Relaxed structures: amorphous Co74B15Nb11

A learned potential made each cell by melting and quenching, and DFT then relaxed it at 0 K.

A cell of the glass, with its volume free (15 B, 74 Co and 11 Nb atoms), relaxed in r2SCAN:
100
Lattice="10.2643 0 0 0 10.2643 0 0 0 10.2643" pbc="T T T"
Co 4.771 2.997 0.031
Co 6.565 8.362 0.006
Co 1.822 5.751 0.309
Co 0.295 8.027 0.846
Co 0.642 3.823 1.146
Co 4.946 7.093 1.061
Co 9.389 2.084 1.241
Co 6.958 2.291 1.243
Co 8.415 4.385 1.163
Co 8.224 6.873 1.208
Nb 7.898 10.017 1.223
Co 0.328 0.018 1.51
Co 4.843 0.884 1.451
Nb 2.281 1.929 1.504
Co 2.779 9.509 1.567
Co 3.118 4.282 1.678
Nb 5.935 4.857 1.674
B 4.592 2.803 2.06
Co 2.695 7.083 2.067
Co 5.102 9.063 2.244
Nb 0.4 5.926 2.566
Co 6.717 7.552 2.825
Co 9.051 8.394 2.763
B 8.194 1.454 2.919
Co 1.076 8.515 3.104
Co 9.428 3.838 3.311
Co 0.034 1.79 3.364
Co 6.064 1.857 3.364
B 2.903 5.29 3.354
Co 4.542 6.555 3.366
Co 7.208 3.785 3.535
Co 1.863 0.342 3.563
Co 8.302 6.005 3.555
Co 3.741 1.609 3.724
Co 4.479 3.988 3.683
Co 7.126 9.989 3.682
Co 3.369 8.733 3.894
B 4.955 10.238 3.865
Co 1.78 3.675 3.952
Co 2.026 6.728 4.41
B 7.986 8.29 4.465
Co 6.227 5.545 4.633
Nb 9.647 10.149 4.793
Co 8.131 1.932 4.885
Co 9.932 7.468 4.856
Co 10.2 5.206 5.118
Nb 5.63 8.22 5.15
B 10.035 2.989 5.174
Co 1.468 1.686 5.411
Co 5.769 0.835 5.476
Co 1.494 8.895 5.546
Co 3.523 2.8 5.712
Co 5.838 3.3 5.652
Nb 3.767 5.42 5.678
B 3.3 7.816 5.783
Nb 3.492 0.122 5.949
Co 7.927 6.753 5.86
Co 7.556 9.575 6.13
Nb 8.214 4.173 6.433
Co 1.388 6.781 6.65
Nb 1.298 3.996 6.814
Co 9.793 2.056 6.985
B 4.477 7.308 6.997
Co 9.491 8.419 7.095
Co 5.833 5.592 7.178
Co 0.897 0.198 7.287
B 9.129 0.173 7.399
Nb 7.253 1.589 7.37
Co 4.755 1.784 7.639
B 6.088 3.589 7.626
Co 9.713 5.876 7.624
B 1.121 8.618 7.592
Co 2.326 1.921 7.733
Co 6.672 7.801 7.673
Co 5.376 9.739 7.706
B 7.756 6.163 7.801
Co 3.055 8.598 7.772
Co 3.995 3.926 7.863
Co 2.897 6.017 8.217
Co 7.683 9.627 8.67
B 1.015 5.228 8.756
B 8.37 4.969 8.938
Co 4.837 7.278 8.942
Co 9.829 3.588 8.996
B 5.587 4.484 9.035
Co 0.86 7.34 8.985
Co 8.677 7.538 9.241
Co 9.916 9.614 9.335
Co 8.689 1.436 9.426
Co 7.192 3.393 9.375
Co 2.262 3.664 9.505
Co 3.485 1.201 9.591
Co 0.828 1.653 9.602
Co 1.896 9.74 9.629
Co 6.12 0.911 9.683
Co 6.787 5.959 9.658
Co 4.465 9.417 9.993
Co 4.129 5.299 10.06
Co 2.911 7.695 10.139
Co 9.812 5.721 10.176

A cell of the glass, with its volume free (15 B, 74 Co and 11 Nb atoms), relaxed in r2SCAN:
100
Lattice="10.2536 0 0 0 10.2536 0 0 0 10.2536" pbc="T T T"
B 1.989 6.252 0.03
Co 6.59 3.016 0.09
Co 5.381 8.497 0.183
Co 2.69 4.35 0.338
Co 2.833 8.113 0.307
Co 4.007 0.148 0.453
Co 7.912 1.033 0.497
Co 9.454 9.53 0.494
Co 0.19 1.312 0.736
Co 6.685 6.665 0.76
B 4.511 3.784 0.957
Co 0.565 7.531 1.03
B 8.156 4.007 1.23
Nb 4.155 6.276 1.192
Co 8.977 5.851 1.318
Co 1.702 9.901 1.37
Co 5.135 1.942 1.524
Co 2.594 2.027 1.461
Co 8.075 8.295 1.743
Co 10.164 3.344 1.858
B 4.371 8.668 2.015
Co 6.255 10.056 2.034
Nb 1.412 5.431 2.237
Co 7.523 2.415 2.416
Nb 6.149 4.691 2.425
Co 8.797 0.424 2.618
B 7.576 6.626 2.71
Co 2.456 8.052 2.671
Co 3.673 3.742 2.82
Co 3.591 0.047 2.852
Co 0.024 8.947 2.897
Co 0.855 1.099 3.034
Co 5.768 7.527 2.952
Co 8.625 4.63 3.244
Co 9.462 6.907 3.381
Co 3.725 6.15 3.561
B 2.803 1.737 3.746
B 5.317 9.479 3.705
Co 1.493 3.239 3.755
Nb 5.248 1.792 3.943
Co 9.435 2.53 4.048
B 2.638 4.784 4.4
Nb 7.63 8.607 4.412
Co 1.65 9.58 4.371
Co 0.244 4.988 4.524
Co 7.507 0.97 4.565
Co 7.186 6.062 4.612
Co 7.261 3.44 4.698
Co 5.158 4.37 4.709
B 5.26 6.505 4.726
Co 3.98 8.326 4.663
Nb 1.568 7.009 4.837
Co 9.715 0.269 4.978
Co 3.425 0.466 5.249
B 9.207 6.482 5.271
Co 3.431 2.923 5.369
Co 9.911 8.363 5.539
Co 1.253 1.703 5.588
Co 5.696 9.993 5.637
B 0.032 3.383 5.776
Co 3.763 5.713 5.997
Co 8.671 4.671 6.053
Co 1.743 4.365 6.221
Co 8.757 2.125 6.28
Co 6.085 2.376 6.387
Co 5.64 7.587 6.419
B 4.057 9.185 6.555
Co 8.057 7.153 6.812
Co 2.907 7.552 6.892
Nb 1.598 9.713 6.902
Co 7.679 10.238 6.887
Nb 6.238 5.149 6.99
Co 0.16 6.214 7.078
Nb 4.186 1.139 7.509
Co 3.996 3.877 7.46
Co 1.995 2.495 7.655
Co 9.523 8.952 7.714
Co 10.175 3.797 7.802
Co 7.741 3.339 8.025
B 8.628 5.308 7.971
Co 5.649 9.241 8.054
B 5.686 3.093 8.336
Nb 9.639 1.118 8.405
Co 2.214 5.112 8.371
Co 6.601 1.284 8.597
Co 3.429 9.103 8.645
Co 4.11 6.672 8.713
Co 6.462 7.056 8.723
Co 1.409 7.321 8.666
Co 7.572 9.427 9.302
Co 2.236 0.928 9.43
Nb 9.001 7.288 9.39
Co 0.966 9.366 9.422
Co 4.098 2.525 9.634
Co 5.252 4.785 9.553
Co 1.161 2.963 9.734
Co 7.68 5.055 9.689
Co 0.22 5.194 9.863
Co 9.043 3.05 9.976
B 6.014 0.336 10.246

A cell of the glass, with its volume free (15 B, 74 Co and 11 Nb atoms), relaxed in r2SCAN:
100
Lattice="10.2588 0 0 0 10.2588 0 0 0 10.2588" pbc="T T T"
Co 0.658 9.732 0.275
Co 4.788 0.371 0.371
Co 6.87 9.331 0.388
Co 6.418 3.748 0.504
Co 8.755 4.646 0.604
B 1.907 3.436 0.733
Co 2.87 9.191 0.667
Co 0.605 5.281 0.785
Co 2.266 1.265 1.01
Co 6.703 1.512 1.019
Co 0.147 2.632 1.123
Co 8.9 0.445 1.204
Nb 4.192 2.86 1.229
Co 1.495 7.39 1.166
B 4.947 8.962 1.519
Co 4.774 5.338 1.828
Co 6.228 7.411 1.822
B 0.485 0.784 2.022
Co 8.121 3.094 2.099
B 5.925 0.036 2.219
Co 3.622 7.549 2.248
Co 10.044 8.68 2.182
Co 2.374 4.955 2.274
Co 6.984 5.142 2.504
Nb 9.062 6.436 2.531
Co 3.765 0.062 2.571
Co 7.742 8.993 2.63
Co 0.154 4.313 2.941
Co 5.838 3.076 3.071
Co 1.635 9.715 3.106
Co 7.389 1.119 3.246
Co 9.69 2.066 3.328
Nb 2.144 2.268 3.367
B 3.896 4.08 3.355
B 5.308 6.734 3.431
Co 1.261 6.996 3.507
Co 5.479 8.81 3.652
Co 9.461 10.136 3.87
Co 3.592 6.016 4.043
Co 5.103 0.9 4.128
Co 7.138 7.057 4.161
Co 8.261 3.991 4.352
Co 3.257 8.532 4.436
Co 9.248 7.971 4.633
Co 2.027 4.538 4.656
Nb 5.804 4.864 4.906
Co 4.039 2.887 4.969
Co 10.037 5.669 5.003
Co 7.337 9.901 5.034
Co 0.738 1.014 5.147
Co 0.245 3.296 5.245
Co 3.043 0.471 5.251
Co 6.408 2.239 5.298
Co 8.651 1.784 5.435
Co 1.079 8.942 5.526
Co 4.847 7.232 5.589
Co 2.141 6.836 5.73
Co 5.288 9.57 5.947
Co 7.954 5.507 6.274
Co 7.175 7.861 6.319
B 7.443 3.541 6.382
Co 3.653 5.001 6.377
Co 9.198 9.822 6.412
B 1.65 0.336 6.834
Co 4.622 1.368 6.817
Nb 2.245 2.713 6.804
Co 1.142 5.172 7.048
Co 5.33 3.514 7.124
Nb 9.67 7.354 7.095
Co 3.229 8.867 7.071
Co 9.356 3.694 7.159
B 7.316 9.765 7.294
Co 10.073 1.493 7.359
Co 7.289 1.557 7.485
B 1.692 7.639 7.51
B 5.149 8.079 7.456
Co 5.77 6.14 7.562
B 7.72 6.429 8.028
Co 3.31 6.553 8.017
Co 0.798 9.319 8.145
Co 7.219 4.243 8.334
B 2.744 4.57 8.3
Co 5.455 9.988 8.345
Co 7.052 8.209 8.58
Co 9.325 5.41 8.75
Nb 3.064 0.449 8.812
Co 8.756 10.104 8.863
Co 5.517 2.204 9.148
Co 0.819 3.9 9.13
Co 1.092 6.639 9.138
B 2.33 8.304 9.104
Co 4.825 4.669 9.198
Co 0.77 1.494 9.339
Co 2.962 2.854 9.337
B 6.903 0.674 9.396
Nb 8.557 2.413 9.6
Nb 4.603 7.785 9.757
Nb 9.15 7.828 10.12
Co 2.887 5.301 10.245
Nb 6.846 6.11 10.196

A cell of the glass, with its volume free (15 B, 74 Co and 11 Nb atoms), relaxed in r2SCAN:
100
Lattice="10.2464 0 0 0 10.2464 0 0 0 10.2464" pbc="T T T"
Co 8.493 3.41 0.053
Co 2.166 3.126 0.333
B 0.275 8.837 0.327
B 3.526 8.092 0.637
Nb 6.527 1.609 0.665
Co 7.064 7.491 0.844
Co 8.856 10.24 0.808
Co 4.925 6.429 0.919
Co 6.673 4.773 1
Nb 1.223 0.837 1.158
Co 3.843 1.323 1.347
Co 4.712 3.616 1.265
Co 9.374 7.258 1.307
Co 1.592 7.356 1.339
B 9.486 2.216 1.351
Nb 0.107 4.761 1.374
Co 2.884 5.27 1.376
Co 5.093 8.986 1.512
B 7.026 9.521 1.627
Co 2.79 9.423 2.075
Co 0.287 9.082 2.397
Co 8.099 3.202 2.509
B 7.565 0.636 2.644
Co 8.074 5.697 2.619
Co 3.593 7.228 2.645
Co 0.597 2.904 2.842
Co 5.654 2.234 2.874
Co 9.455 0.927 2.998
Nb 2.954 3.098 3.025
B 6.289 4.291 3.024
Co 8.275 8.725 3.027
Co 4.447 5.129 3.243
Co 10.027 6.896 3.436
Nb 6.102 7.238 3.352
Co 1.863 5.514 3.46
B 4.317 8.934 3.535
Co 3.93 0.77 3.613
Co 6.113 9.905 3.557
Co 1.474 0.54 3.785
Co 1.756 8.006 3.819
Co 9.8 4.696 4.159
B 8.151 0.089 4.414
Co 7.299 1.818 4.363
B 1.343 3.778 4.61
Co 7.459 4.221 4.688
Co 5.126 3.269 4.827
Co 3.407 6.803 5.013
Nb 9.632 2.248 5.078
Co 2.988 9.481 5.128
Co 8.358 6.544 5.228
Nb 10.053 9.201 5.178
Co 5.627 5.592 5.254
Co 7.324 8.732 5.312
Co 0.899 6.293 5.535
Co 3.052 4.536 5.594
Co 5.035 8.387 5.56
Nb 5.406 0.798 5.756
Nb 2.534 1.918 5.788
B 1.759 8.065 5.895
B 8.936 4.542 6.027
Co 0.661 3.998 6.469
Co 8.29 0.539 6.618
Co 7.031 2.651 6.576
Co 6.496 7.083 6.911
Co 1.625 9.917 7.025
Co 4.814 3.445 7.108
Co 7.182 4.936 7.104
Co 4.427 5.966 7.203
Co 8.636 8.159 7.154
Co 0.375 1.626 7.316
Co 3.123 7.843 7.328
Co 9.656 5.878 7.356
Co 6.323 9.317 7.444
Co 3.961 9.93 7.53
B 3.946 1.695 7.63
Co 0.659 7.856 7.623
Co 1.934 5.652 7.668
Co 8.873 3.307 7.769
Co 2.415 3.25 8.025
Co 5.92 1.226 8.255
B 8.118 9.695 8.39
B 7.078 7.856 8.771
Co 10.203 10.023 8.781
Co 2.275 1.081 8.893
Co 0.377 4.251 8.94
Co 8.166 1.362 8.963
Co 6.57 3.511 8.951
Co 6.106 6.045 9.071
Co 4.915 8.046 9.111
Nb 4.117 4.681 9.346
Co 4.287 2.308 9.503
Nb 8.383 5.735 9.451
Co 2.945 6.798 9.502
Co 8.852 8.255 9.547
Co 0.056 2.073 9.635
Co 0.526 6.717 9.612
Co 2.1 9.026 9.573
B 1.829 5.137 9.905
Co 6.716 9.608 9.853
Co 4.25 10.159 9.868
